Y3ZnIn2Al3 (P-62m)

This crystal was built from Y3PdIn2Al3 (P-62m; itself a constructed crystal) by replacing Pd by Zn.

Structure relaxed by r2SCAN in our DFT code. Relaxed separately: PBEsol (our DFT code), the machine-learned potential SevenNet-l3i5 and optPBE-vdW (VASP).

Computing times, on virtual CPUs of a shared AMD EPYC server
Method | k-points | One run
r2SCAN (our DFT code) | 5×5×7 | 43 s on 1 CPU
PBEsol (our DFT code) | 5×5×7 | 17 s on 1 CPU
optPBE-vdW (VASP) | 5×5×7 | not given
SevenNet-l3i5 | n/a | under 1 s on 1 CPU
One run is the wall time to compute the 9-atom cell from scratch, at fixed geometry with those k-points, plus any analysis of its bands, orbitals and charges, which differs between methods.

The resistivity is only the part that phonons cause in a perfect, ordered crystal, by the Boltzmann equation with harmonic phonons and no thermal expansion. In tests, half of 74 compounds measured 1.1 to 2 times r2SCAN's value, or 1.2 to 2.1 times PBEsol's, in part from their defects. A quarter measured more, carbides often several times as much, and a few about a third less than was computed. The mean over directions is the inverse of the mean conductivity, and is near a polycrystal's value. optPBE-vdW is a nonlocal van der Waals functional whose exchange was fitted to molecular dimers. The density of states is a broadened average over interpolated bands, and can be 20% or more from the value at the Fermi level itself.

Hexagonal, P-62m (No. 189), with a = 7.283 Å, c = 4.351 Å
Al 3g (0, 0.7681, 1/2)
Y 3f (0, 0.3958, 0)
Zn 1a (0, 0, 0)
In 2d (1/3, 2/3, 1/2)

Property | r2SCAN | PBEsol | SevenNet-l3i5 | optPBE-vdW
Formation energy (eV/atom) | −0.527 | −0.478 | −0.474 | −0.452
Volume per atom (Å³) | 22.21 | 21.64 | 22.36 | 22.64
Resistivity from phonons at 300 K (mean over directions), in μΩ cm | 32.7 | 32.9 | n/a | n/a
Bulk modulus (GPa) | n/a | 75 | 67 | n/a
Density of states at E_F (states/eV per atom) | 0.39 | 0.43 | n/a | 0.44
Shear modulus (GPa) | n/a | 43 | 23 | n/a
Debye temperature from elasticity (K) | n/a | 332 | 247 | n/a
Highest phonon at Γ (cm⁻¹) | n/a | 263 | 234 | n/a

It has no band gap in r2SCAN.

At 0 K, r2SCAN finds no imaginary vibration in a supercell of 108 atoms.